Relaxed structures: P63/mmc Mg(0001) on F-43m ScPdSb(110)

16 cells of Mg(0001) on 5 of ScPdSb(110), with [11-20] along [001]; the film is strained by +2.8% and +0.7% in the plane and −0.8% along its normal. The learned potential PET-MAD placed the film on the substrate, for up to three pairs of terminations. DFT then relaxed up to 6 Å on each side of the interface, with the rest of the substrate held and the rest of the film rigid, and the same atoms of each slab alone.

The interface (Mg80Pd50Sb50Sc50), relaxed in r2SCAN+rVV10:
230
Lattice="0 6.3279 0 -22.3725 0 0 0 0 46.08" pbc="T T F"
Sb -20.127 6.231 6.544
Sb -15.652 6.231 6.544
Sb -11.178 6.231 6.544
Sb -6.703 6.231 6.544
Sb -2.229 6.231 6.544
Pd -22.367 1.503 6.81
Pd -17.893 1.503 6.81
Pd -13.418 1.503 6.81
Pd -8.944 1.503 6.81
Pd -4.469 1.503 6.81
Sc -20.13 3.106 6.83
Sc -15.656 3.106 6.83
Sc -11.181 3.106 6.83
Sc -6.707 3.106 6.83
Sc -2.232 3.106 6.83
Sb -17.897 3.171 8.931
Sb -13.422 3.171 8.931
Sb -8.948 3.171 8.931
Sb -4.473 3.171 8.931
Sb 0.001 3.171 8.931
Sc -22.369 6.318 8.904
Sc -17.895 6.318 8.904
Sc -13.421 6.318 8.904
Sc -8.946 6.318 8.904
Sc -4.471 6.318 8.904
Pd -20.135 4.744 8.966
Pd -15.661 4.744 8.966
Pd -11.186 4.744 8.966
Pd -6.712 4.744 8.966
Pd -2.237 4.744 8.966
Sb -20.135 0 11.171
Sb -15.661 0 11.171
Sb -11.186 0 11.171
Sb -6.712 0 11.171
Sb -2.237 0 11.171
Pd -17.898 1.582 11.171
Pd -13.423 1.582 11.171
Pd -8.949 1.582 11.171
Pd -4.474 1.582 11.171
Pd 0 1.582 11.171
Sc -20.135 3.164 11.171
Sc -15.661 3.164 11.171
Sc -11.186 3.164 11.171
Sc -6.712 3.164 11.171
Sc -2.237 3.164 11.171
Sc -17.898 0 13.409
Sc -13.423 0 13.409
Sc -8.949 0 13.409
Sc -4.474 0 13.409
Sc 0 0 13.409
Sb -17.898 3.164 13.409
Sb -13.423 3.164 13.409
Sb -8.949 3.164 13.409
Sb -4.474 3.164 13.409
Sb 0 3.164 13.409
Pd -20.135 4.746 13.409
Pd -15.661 4.746 13.409
Pd -11.186 4.746 13.409
Pd -6.712 4.746 13.409
Pd -2.237 4.746 13.409
Sb -20.135 0 15.646
Sb -15.661 0 15.646
Sb -11.186 0 15.646
Sb -6.712 0 15.646
Sb -2.237 0 15.646
Pd -17.898 1.582 15.646
Pd -13.423 1.582 15.646
Pd -8.949 1.582 15.646
Pd -4.474 1.582 15.646
Pd 0 1.582 15.646
Sc -20.135 3.164 15.646
Sc -15.661 3.164 15.646
Sc -11.186 3.164 15.646
Sc -6.712 3.164 15.646
Sc -2.237 3.164 15.646
Sc -17.898 0 17.883
Sc -13.423 0 17.883
Sc -8.949 0 17.883
Sc -4.474 0 17.883
Sc 0 0 17.883
Sb -17.898 3.164 17.883
Sb -13.423 3.164 17.883
Sb -8.949 3.164 17.883
Sb -4.474 3.164 17.883
Sb 0 3.164 17.883
Pd -20.135 4.746 17.883
Pd -15.661 4.746 17.883
Pd -11.186 4.746 17.883
Pd -6.712 4.746 17.883
Pd -2.237 4.746 17.883
Sb -20.135 0 20.12
Sb -15.661 0 20.12
Sb -11.186 0 20.12
Sb -6.712 0 20.12
Sb -2.237 0 20.12
Pd -17.898 1.582 20.12
Pd -13.423 1.582 20.12
Pd -8.949 1.582 20.12
Pd -4.474 1.582 20.12
Pd 0 1.582 20.12
Sc -20.135 3.164 20.12
Sc -15.661 3.164 20.12
Sc -11.186 3.164 20.12
Sc -6.712 3.164 20.12
Sc -2.237 3.164 20.12
Sb -17.907 3.155 22.35
Sb -8.936 3.156 22.349
Sb -4.472 3.211 22.331
Sb -0.003 3.211 22.329
Pd -11.186 4.703 22.347
Sc -17.891 6.299 22.335
Sc -13.423 6.267 22.315
Sc -8.953 6.3 22.335
Sc -22.367 0.03 22.356
Sc -4.48 0.033 22.36
Sb -13.424 3.122 22.358
Pd -15.659 4.705 22.351
Pd -20.131 4.76 22.367
Pd -6.714 4.763 22.37
Pd -2.238 4.79 22.366
Pd -17.878 1.525 24.508
Pd -13.423 1.462 24.509
Pd -8.964 1.526 24.508
Pd -22.364 1.666 24.529
Pd -4.483 1.672 24.537
Sb -20.147 0.022 24.609
Sb -6.695 0.025 24.619
Sb -2.238 0.104 24.573
Sc -15.648 3.089 24.606
Sc -11.195 3.083 24.591
Sc -20.122 3.228 24.632
Sc -6.722 3.239 24.642
Sc -2.237 3.282 24.628
Sb -15.644 6.214 24.607
Sb -11.199 6.218 24.595
Sc -17.815 6.127 26.65
Sc -13.415 6.069 26.712
Sc -9.036 6.162 26.66
Sc -22.367 0.192 26.755
Sc -4.472 0.202 26.77
Sb -17.981 3.002 26.8
Sb -8.856 3.018 26.798
Sb -4.45 3.301 26.817
Sb -0.024 3.284 26.809
Sb -13.415 2.819 26.852
Pd -11.228 4.531 26.931
Pd -2.23 5.011 26.894
Pd -15.603 4.52 26.989
Pd -20.174 4.925 27.015
Pd -6.682 4.951 27.054
Mg -10.713 2.622 29.043
Mg -16.173 2.605 29.077
Mg -2.255 0.392 29.199
Mg -19.188 0.715 29.213
Mg -7.673 0.736 29.233
Mg -2.251 3.64 29.194
Mg -19.041 4.009 29.342
Mg -13.455 4.354 29.333
Mg -16.171 5.81 29.33
Mg -10.761 5.803 29.298
Mg -21.907 2.069 29.411
Mg -4.953 2.085 29.407
Mg -7.832 4.004 29.361
Mg -21.786 5.272 29.408
Mg -5.082 5.278 29.429
Mg -13.455 1.13 29.469
Mg -9.639 0.896 31.776
Mg -1.321 2.224 31.838
Mg -18.035 2.327 31.783
Mg -6.858 2.362 31.81
Mg -12.405 2.532 31.848
Mg -15.259 3.997 31.834
Mg -9.675 4.054 31.816
Mg -4.038 0.641 31.903
Mg -20.824 0.651 31.906
Mg -15.254 0.854 31.895
Mg -20.846 3.821 31.882
Mg -4.048 3.845 31.877
Mg -1.263 5.39 31.887
Mg -18.047 5.5 31.852
Mg -6.867 5.532 31.943
Mg -12.456 5.665 31.924
Mg -19.013 0.762 34.428
Mg -13.42 0.762 34.428
Mg -7.827 0.762 34.428
Mg -2.234 0.762 34.428
Mg -21.81 2.344 34.428
Mg -16.217 2.344 34.428
Mg -10.623 2.344 34.428
Mg -5.03 2.344 34.428
Mg -19.013 3.926 34.428
Mg -13.42 3.926 34.428
Mg -7.827 3.926 34.428
Mg -2.234 3.926 34.428
Mg -21.81 5.508 34.428
Mg -16.217 5.508 34.428
Mg -10.623 5.508 34.428
Mg -5.03 5.508 34.428
Mg -20.853 0.758 37.003
Mg -15.26 0.758 37.003
Mg -9.667 0.758 37.003
Mg -4.074 0.758 37.003
Mg -18.057 2.34 37.003
Mg -12.464 2.34 37.003
Mg -6.871 2.34 37.003
Mg -1.278 2.34 37.003
Mg -20.853 3.921 37.003
Mg -15.26 3.921 37.003
Mg -9.667 3.921 37.003
Mg -4.074 3.921 37.003
Mg -18.057 5.503 37.003
Mg -12.464 5.503 37.003
Mg -6.871 5.503 37.003
Mg -1.278 5.503 37.003
Mg -19.012 0.761 39.596
Mg -13.419 0.761 39.596
Mg -7.826 0.761 39.596
Mg -2.233 0.761 39.596
Mg -21.809 2.343 39.596
Mg -16.215 2.343 39.596
Mg -10.622 2.343 39.596
Mg -5.029 2.343 39.596
Mg -19.012 3.925 39.596
Mg -13.419 3.925 39.596
Mg -7.826 3.925 39.596
Mg -2.233 3.925 39.596
Mg -21.809 5.507 39.596
Mg -16.215 5.507 39.596
Mg -10.622 5.507 39.596
Mg -5.029 5.507 39.596

The strained slab of P63/mmc Mg(0001) alone (Mg80), relaxed in r2SCAN+rVV10:
80
Lattice="0 6.3279 0 -22.3725 0 0 0 0 24" pbc="T T F"
Mg -19.007 0.778 6.836
Mg -13.413 0.78 6.835
Mg -7.82 0.776 6.834
Mg -2.227 0.777 6.834
Mg -21.803 2.36 6.833
Mg -16.21 2.364 6.84
Mg -10.615 2.36 6.834
Mg -5.023 2.358 6.835
Mg -19.006 3.944 6.833
Mg -13.412 3.944 6.833
Mg -7.819 3.941 6.834
Mg -2.226 3.939 6.833
Mg -21.803 5.524 6.834
Mg -16.21 5.527 6.834
Mg -10.618 5.525 6.835
Mg -5.024 5.522 6.834
Mg -20.845 0.773 9.427
Mg -15.251 0.772 9.428
Mg -9.657 0.775 9.428
Mg -4.065 0.773 9.428
Mg -18.049 2.353 9.427
Mg -12.454 2.355 9.426
Mg -6.861 2.356 9.427
Mg -1.268 2.355 9.428
Mg -20.843 3.938 9.427
Mg -15.25 3.934 9.424
Mg -9.657 3.94 9.427
Mg -4.062 3.938 9.427
Mg -18.049 5.519 9.428
Mg -12.453 5.52 9.428
Mg -6.859 5.519 9.427
Mg -1.267 5.519 9.428
Mg -19.009 0.775 11.999
Mg -13.416 0.775 11.999
Mg -7.823 0.775 11.999
Mg -2.23 0.775 11.999
Mg -21.806 2.357 11.999
Mg -16.213 2.357 11.999
Mg -10.62 2.357 11.999
Mg -5.027 2.357 11.999
Mg -19.009 3.939 11.999
Mg -13.416 3.939 11.999
Mg -7.823 3.939 11.999
Mg -2.23 3.939 11.999
Mg -21.806 5.521 11.999
Mg -16.213 5.521 11.999
Mg -10.62 5.521 11.999
Mg -5.027 5.521 11.999
Mg -20.85 0.771 14.574
Mg -15.257 0.771 14.574
Mg -9.663 0.771 14.574
Mg -4.07 0.771 14.574
Mg -18.053 2.353 14.574
Mg -12.46 2.353 14.574
Mg -6.867 2.353 14.574
Mg -1.274 2.353 14.574
Mg -20.85 3.935 14.574
Mg -15.257 3.935 14.574
Mg -9.663 3.935 14.574
Mg -4.07 3.935 14.574
Mg -18.053 5.517 14.574
Mg -12.46 5.517 14.574
Mg -6.867 5.517 14.574
Mg -1.274 5.517 14.574
Mg -19.008 0.775 17.167
Mg -13.415 0.775 17.167
Mg -7.822 0.775 17.167
Mg -2.229 0.775 17.167
Mg -21.805 2.357 17.167
Mg -16.212 2.357 17.167
Mg -10.619 2.357 17.167
Mg -5.025 2.357 17.167
Mg -19.008 3.938 17.167
Mg -13.415 3.938 17.167
Mg -7.822 3.938 17.167
Mg -2.229 3.938 17.167
Mg -21.805 5.521 17.167
Mg -16.212 5.521 17.167
Mg -10.619 5.521 17.167
Mg -5.025 5.521 17.167
